Relaxed surfaces of InSbSe (Pnma)

Miller indices refer to the conventional cell with roughly a = 16.6 Å, b = 4.1 Å, c = 5.4 Å. A slab's termination, or an adsorbate's site, needn't be the most stable one. Unless it was free, the lattice is the bulk crystal's, which may come from another functional.

A (001) slab (12 In, 12 Sb and 12 Se atoms), relaxed in r2SCAN+rVV10:
36
Lattice="4.1568 0 0 0 16.9077 0 0 0 31.717" pbc="T T F"
Se 1.039 5.902 7.089
In 3.118 5.476 8.582
Sb 1.039 8.674 8.718
Se 3.118 2.977 9.474
Sb 3.118 7.645 10.415
In 1.039 10.587 10.881
In 1.039 2.936 11.125
Sb 3.118 16.429 11.272
Se 1.039 5.405 12.122
Se 3.118 11.764 12.115
Sb 1.039 0.714 12.86
In 3.118 14.234 12.994
In 3.118 5.557 13.766
Sb 1.039 9.138 13.751
Se 3.118 3.079 14.706
Se 1.039 14.021 14.663
Sb 3.118 7.924 15.294
In 1.039 11.463 15.332
In 1.039 3.01 16.385
Sb 3.118 16.378 16.423
Se 3.118 11.533 17.011
Se 1.039 5.568 17.054
Sb 1.039 0.684 17.966
In 3.118 14.01 17.951
In 3.118 5.78 18.723
Sb 1.039 9.168 18.857
Se 3.118 3.311 19.602
Se 1.039 13.858 19.595
Sb 3.118 7.975 20.445
In 1.039 11.39 20.592
In 1.039 2.133 20.836
Sb 3.118 16.099 21.302
Se 3.118 11.431 22.243
Sb 1.039 0.22 22.999
In 3.118 13.93 23.135
Se 1.039 14.356 24.628

A (101) slab (12 In, 12 Sb and 12 Se atoms), relaxed in r2SCAN+rVV10:
36
Lattice="4.1568 0 0 0 17.6421 0 0 0 30.3184" pbc="T T F"
Se 3.118 5.468 7.046
In 1.039 6.071 8.441
Se 1.039 8.764 8.707
Sb 3.118 3.024 9.462
Sb 1.039 12.606 9.563
In 3.118 9.171 10.266
Sb 1.039 4.48 10.814
In 1.039 14.854 11.192
Sb 3.118 11.769 11.368
In 3.118 1.449 11.842
Se 3.118 16.298 11.855
Se 3.118 7.149 11.96
Se 1.039 1.496 13.575
In 1.039 7.536 13.579
Se 1.039 10.214 13.699
Sb 1.039 14.279 14.289
Sb 3.118 4.263 14.535
In 1.039 16.999 15.039
In 3.118 10.711 15.28
Sb 1.039 5.804 15.784
Sb 3.118 13.431 16.03
Se 3.118 17.496 16.62
In 3.118 2.531 16.739
Se 3.118 8.571 16.744
Se 1.039 2.918 18.358
In 1.039 8.618 18.476
Se 1.039 11.411 18.464
Sb 1.039 15.941 18.95
In 3.118 12.855 19.126
Sb 3.118 5.587 19.505
In 1.039 0.896 20.053
Sb 3.118 15.103 20.756
Sb 1.039 7.043 20.856
Se 3.118 1.303 21.611
In 3.118 3.996 21.878
Se 1.039 4.599 23.273

A (201) slab (12 In, 12 Sb and 12 Se atoms), relaxed in r2SCAN+rVV10 with the first 14 atoms held:
36
Lattice="4.1568 0 0 0 19.6814 0 0 0 27.0376" pbc="T T F"
Sb 1.039 9.921 11.213
Se 3.118 12.993 11.497
Sb 1.039 0.522 11.953
In 1.039 3.328 12.076
Se 1.039 16.314 12.45
In 3.118 6.899 12.88
In 1.039 13.727 13.014
Se 3.118 4.312 13.444
In 3.118 17.298 13.818
Sb 3.118 0.423 13.941
Se 1.039 7.633 14.397
Sb 3.118 10.705 14.681
Sb 1.039 12.5 15.54
Se 3.118 15.572 15.824
Se 3.118 10.182 7.249
Sb 1.039 17.691 7.752
Se 1.039 13.658 8.025
In 3.118 5.29 8.37
In 1.039 10.98 8.521
In 1.039 0.667 8.59
Se 3.118 2.151 9.041
In 3.118 14.55 9.353
Sb 3.118 17.356 9.711
Se 1.039 5.161 10.267
Sb 3.118 8.151 10.391
Sb 1.039 3.385 16.127
In 1.039 6.163 16.53
Se 1.039 18.608 16.95
In 3.118 0.492 17.135
In 3.118 9.617 17.331
In 1.039 15.956 17.421
Se 3.118 6.993 17.939
Sb 3.118 3.069 18.109
Sb 3.118 12.998 18.429
Se 1.039 10.409 18.767
Sb 1.039 14.48 19.774
